Relaxed structures: C2/c Pd5B2(100) on P63mc ZnO(11-20)

1 cell of Pd5B2(100) on 1 of ZnO(11-20), with [010] along [0001]; the film is strained by +4.8% and +2.2% in the plane and −2.7% along its normal. The learned potential PET-MAD placed the film on the substrate, for up to three pairs of terminations. DFT then relaxed up to 6 Å on each side of the interface, with the rest of the substrate held and the rest of the film rigid, and the same atoms of each slab alone.

The interface (8 B, 28 O, 20 Pd and 28 Zn atoms), relaxed in r2SCAN+rVV10:
84
Lattice="5.2019 0 0 0 5.5981 0 0 0 48" pbc="T T F"
O 3.242 0.98 7.049
O 0.642 4.628 7.051
Zn 5.065 0.711 7.294
Zn 2.465 4.895 7.296
Zn 2.601 1.911 8.619
Zn 0 3.692 8.618
O 0.631 1.843 8.67
O 3.232 3.761 8.669
O 3.218 0.95 10.267
Zn 5.193 0.916 10.3
O 0.618 4.651 10.267
Zn 2.592 4.683 10.302
O 0.627 1.866 11.889
Zn 2.603 1.866 11.889
Zn 0.002 3.732 11.889
O 3.228 3.732 11.889
Zn 0.002 0.933 13.505
O 3.228 0.933 13.505
O 0.627 4.665 13.505
Zn 2.603 4.665 13.505
O 0.627 1.866 15.121
Zn 2.603 1.866 15.121
Zn 0.002 3.732 15.121
O 3.228 3.732 15.121
Zn 0.002 0.933 16.737
O 3.228 0.933 16.737
O 0.627 4.665 16.737
Zn 2.603 4.665 16.737
O 0.627 1.866 18.353
Zn 2.603 1.866 18.353
Zn 0.002 3.732 18.353
O 3.228 3.732 18.353
Zn 0.002 0.933 19.969
O 3.228 0.933 19.969
O 0.627 4.665 19.969
Zn 2.603 4.665 19.969
O 0.627 1.866 21.585
Zn 2.603 1.866 21.585
Zn 0.002 3.732 21.585
O 3.228 3.732 21.585
O 3.226 0.946 23.213
Zn 5.2 0.942 23.201
O 0.627 4.678 23.192
Zn 2.598 4.683 23.176
O 0.629 1.873 24.816
Zn 2.604 1.879 24.836
Zn 0.002 3.732 24.791
O 3.238 3.735 24.765
Zn 5.192 0.941 26.431
O 0.659 4.692 26.398
Zn 2.625 4.694 26.364
O 3.225 0.941 26.46
O 3.317 3.63 27.805
Zn 0.101 3.706 27.946
O 0.663 1.86 28.004
Zn 2.595 1.831 28.115
Pd 4.563 1.361 29.779
Pd 3.658 4.199 29.837
Pd 1.108 4.904 30.686
Pd 1.912 2.104 30.75
B 3.137 0.333 31.004
B 5.166 3.154 31.074
Pd 4.214 1.718 32.38
Pd 4.008 4.521 32.399
Pd 1.739 0.52 33.154
Pd 1.283 3.324 33.162
B 2.871 2.13 33.943
B 0.154 4.93 33.954
Pd 4.47 0.946 34.949
Pd 3.759 3.744 34.949
Pd 1.868 1.849 35.813
Pd 1.156 4.646 35.813
B 0.282 0.666 36.791
B 2.736 3.466 36.792
Pd 4.326 2.27 37.59
Pd 3.896 5.069 37.583
Pd 1.586 1.042 38.372
Pd 1.428 3.842 38.371
B 0.443 2.475 39.754
B 2.527 5.273 39.773
Pd 4.423 0.683 40.057
Pd 3.748 3.48 40.057
Pd 1.843 1.473 40.946
Pd 1.113 4.269 40.943

The strained slab of C2/c Pd5B2(100) alone (8 B and 20 Pd atoms), relaxed in r2SCAN+rVV10:
28
Lattice="5.2019 0 0 0 5.5981 0 0 0 25.6" pbc="T T F"
Pd 4.49 1.375 7.245
Pd 3.759 4.175 7.245
Pd 1.88 2.139 8.135
Pd 1.167 4.938 8.135
B 3.068 0.35 8.44
B 5.18 3.149 8.438
Pd 4.206 1.768 9.813
Pd 4.047 4.567 9.813
Pd 1.752 0.56 10.578
Pd 1.3 3.359 10.579
B 2.878 2.169 11.37
B 0.176 4.967 11.37
Pd 4.486 0.981 12.374
Pd 3.774 3.779 12.374
Pd 1.884 1.883 13.238
Pd 1.171 4.681 13.238
B 0.297 0.701 14.216
B 2.752 3.5 14.217
Pd 4.342 2.304 15.014
Pd 3.911 5.104 15.008
Pd 1.601 1.077 15.797
Pd 1.443 3.877 15.796
B 0.459 2.51 17.178
B 2.543 5.307 17.198
Pd 4.438 0.718 17.482
Pd 3.764 3.514 17.482
Pd 1.858 1.507 18.371
Pd 1.128 4.303 18.368

The interface (8 B, 28 O, 20 Pd and 28 Zn atoms), relaxed in r2SCAN+rVV10:
84
Lattice="5.2019 0 0 0 5.5981 0 0 0 48" pbc="T T F"
O 3.242 0.98 7.217
O 0.642 4.628 7.219
Zn 5.065 0.711 7.462
Zn 2.465 4.895 7.465
O 0.631 1.843 8.838
Zn 2.601 1.911 8.787
Zn 0 3.692 8.786
O 3.232 3.761 8.837
O 3.218 0.95 10.435
O 0.618 4.651 10.436
Zn 5.193 0.916 10.469
Zn 2.592 4.683 10.47
O 0.627 1.866 12.057
Zn 2.603 1.866 12.057
Zn 0.002 3.732 12.057
O 3.228 3.732 12.057
Zn 0.002 0.933 13.674
O 3.228 0.933 13.674
O 0.627 4.665 13.674
Zn 2.603 4.665 13.674
O 0.627 1.866 15.29
Zn 2.603 1.866 15.29
Zn 0.002 3.732 15.29
O 3.228 3.732 15.29
Zn 0.002 0.933 16.906
O 3.228 0.933 16.906
O 0.627 4.665 16.906
Zn 2.603 4.665 16.906
O 0.627 1.866 18.522
Zn 2.603 1.866 18.522
Zn 0.002 3.732 18.522
O 3.228 3.732 18.522
Zn 0.002 0.933 20.138
O 3.228 0.933 20.138
O 0.627 4.665 20.138
Zn 2.603 4.665 20.138
O 0.627 1.866 21.754
Zn 2.603 1.866 21.754
Zn 0.002 3.732 21.754
O 3.228 3.732 21.754
O 3.219 0.936 23.378
Zn 5.192 0.927 23.356
O 0.627 4.667 23.356
Zn 2.599 4.669 23.36
Zn 5.187 3.692 24.923
O 0.612 1.836 24.982
Zn 2.587 1.857 25.006
O 3.221 3.717 24.957
O 0.643 4.627 26.535
O 3.202 0.915 26.624
Zn 5.166 0.862 26.574
Zn 2.612 4.652 26.592
Zn 0.024 3.557 27.986
O 3.261 3.636 28.091
O 0.63 1.75 28.163
Zn 2.572 1.789 28.293
Pd 4.471 1.411 30.005
Pd 4.096 4.248 30.118
Pd 1.732 0.037 30.62
Pd 1.669 2.822 30.717
B 3.114 1.386 31.474
B 0.342 4.25 31.502
Pd 4.496 0.136 32.535
Pd 4.168 2.912 32.535
Pd 1.878 1.393 33.22
Pd 1.599 4.201 33.222
B 2.885 2.733 34.484
B 0.634 5.528 34.534
Pd 4.785 1.75 34.903
Pd 3.928 4.551 34.906
Pd 2.108 1 35.896
Pd 1.422 3.8 35.895
Pd 4.853 0.168 37.144
Pd 3.879 2.965 37.143
B 0.658 2.091 37.177
B 2.869 4.888 37.182
Pd 2.174 0.814 38.498
Pd 1.352 3.614 38.497
Pd 4.778 1.661 39.651
Pd 3.957 4.463 39.653
B 3.108 0.605 40.4
B 0.42 3.4 40.4
Pd 2.293 2.48 40.817
Pd 1.241 5.276 40.819

The strained slab of C2/c Pd5B2(100) alone (8 B and 20 Pd atoms), relaxed in r2SCAN+rVV10:
28
Lattice="5.2019 0 0 0 5.5981 0 0 0 24" pbc="T T F"
Pd 4.465 1.375 6.619
Pd 4.225 4.173 6.622
Pd 1.726 2.729 7.196
Pd 1.763 5.528 7.195
B 3.095 1.319 8.047
B 0.397 4.12 8.048
Pd 4.529 0.056 9.069
Pd 4.168 2.854 9.069
Pd 1.886 1.326 9.782
Pd 1.611 4.125 9.78
B 2.881 2.67 11.051
B 0.625 5.468 11.056
Pd 4.781 1.692 11.452
Pd 3.928 4.491 11.452
Pd 2.098 0.936 12.45
Pd 1.412 3.736 12.448
Pd 4.842 0.103 13.697
B 0.647 2.026 13.73
Pd 3.868 2.901 13.696
B 2.859 4.824 13.735
Pd 2.164 0.75 15.051
Pd 1.342 3.55 15.051
Pd 4.768 1.597 16.205
Pd 3.947 4.399 16.206
B 3.098 0.54 16.953
B 0.41 3.336 16.953
Pd 2.282 2.416 17.37
Pd 1.23 5.212 17.372

The interface (8 B, 28 O, 20 Pd and 28 Zn atoms), relaxed in r2SCAN+rVV10:
84
Lattice="5.2019 0 0 0 5.5981 0 0 0 48" pbc="T T F"
O 3.242 0.98 7.097
O 0.642 4.628 7.1
Zn 5.065 0.711 7.343
Zn 2.465 4.895 7.345
O 0.631 1.843 8.719
Zn 2.601 1.911 8.668
Zn 0 3.692 8.666
O 3.232 3.761 8.718
O 3.218 0.95 10.315
Zn 5.193 0.916 10.349
O 0.618 4.651 10.316
Zn 2.592 4.683 10.35
O 0.627 1.866 11.938
Zn 2.603 1.866 11.938
Zn 0.002 3.732 11.938
O 3.228 3.732 11.938
Zn 0.002 0.933 13.554
O 3.228 0.933 13.554
O 0.627 4.665 13.554
Zn 2.603 4.665 13.554
O 0.627 1.866 15.17
Zn 2.603 1.866 15.17
Zn 0.002 3.732 15.17
O 3.228 3.732 15.17
Zn 0.002 0.933 16.786
O 3.228 0.933 16.786
O 0.627 4.665 16.786
Zn 2.603 4.665 16.786
O 0.627 1.866 18.402
Zn 2.603 1.866 18.402
Zn 0.002 3.732 18.402
O 3.228 3.732 18.402
Zn 0.002 0.933 20.018
O 3.228 0.933 20.018
O 0.627 4.665 20.018
Zn 2.603 4.665 20.018
O 0.627 1.866 21.634
Zn 2.603 1.866 21.634
Zn 0.002 3.732 21.634
O 3.228 3.732 21.634
Zn 5.193 0.93 23.239
O 0.627 4.669 23.239
Zn 2.599 4.673 23.235
O 3.22 0.939 23.267
O 3.229 3.711 24.823
Zn 5.195 3.7 24.816
O 0.626 1.845 24.856
Zn 2.601 1.851 24.913
O 0.641 4.643 26.433
Zn 2.607 4.657 26.434
O 3.221 0.905 26.536
Zn 5.183 0.887 26.451
Zn 0.028 3.602 27.913
O 3.27 3.584 27.886
O 0.709 1.8 27.993
Zn 2.634 1.762 28.257
Pd 4.771 1.504 29.879
Pd 3.678 4.339 29.897
B 2.921 0.622 30.363
B 0.314 3.433 30.449
Pd 2.001 2.35 31.139
Pd 1.241 5.155 31.142
Pd 3.832 0.423 32.237
Pd 4.573 3.24 32.266
Pd 1.117 1.074 33.632
B 3.091 1.927 33.588
Pd 2.088 3.871 33.634
B 0.126 4.737 33.611
Pd 3.859 0.226 34.858
Pd 4.545 3.025 34.86
Pd 2.085 2.266 36.028
Pd 1.123 5.065 36.025
B 0.107 1.355 36.318
B 3.095 4.156 36.325
Pd 3.925 0.088 37.544
Pd 4.491 2.885 37.547
Pd 1.323 1.099 38.321
Pd 1.887 3.898 38.319
B 0.519 2.505 39.664
B 2.638 5.309 39.68
Pd 3.814 1.568 39.968
Pd 4.539 4.363 39.972
Pd 1.252 0.672 40.894
Pd 1.883 3.47 40.891

The strained slab of C2/c Pd5B2(100) alone (8 B and 20 Pd atoms), relaxed in r2SCAN+rVV10:
28
Lattice="5.2019 0 0 0 5.5981 0 0 0 24" pbc="T T F"
Pd 4.739 1.512 6.537
Pd 3.682 4.311 6.535
B 2.88 0.616 6.943
B 0.337 3.413 6.949
Pd 2 2.354 7.691
Pd 1.217 5.154 7.686
Pd 3.794 0.394 8.841
Pd 4.615 3.196 8.844
Pd 1.102 1.042 10.2
B 3.075 1.902 10.185
Pd 2.084 3.841 10.198
B 0.114 4.7 10.205
Pd 3.844 0.193 11.443
Pd 4.53 2.991 11.444
Pd 2.069 2.233 12.612
Pd 1.107 5.032 12.61
B 0.092 1.322 12.902
B 3.08 4.122 12.909
Pd 3.909 0.054 14.129
Pd 4.476 2.852 14.132
Pd 1.308 1.066 14.905
Pd 1.872 3.865 14.903
B 0.504 2.471 16.249
B 2.622 5.276 16.265
Pd 3.799 1.534 16.552
Pd 4.524 4.33 16.556
Pd 1.237 0.639 17.478
Pd 1.868 3.436 17.476
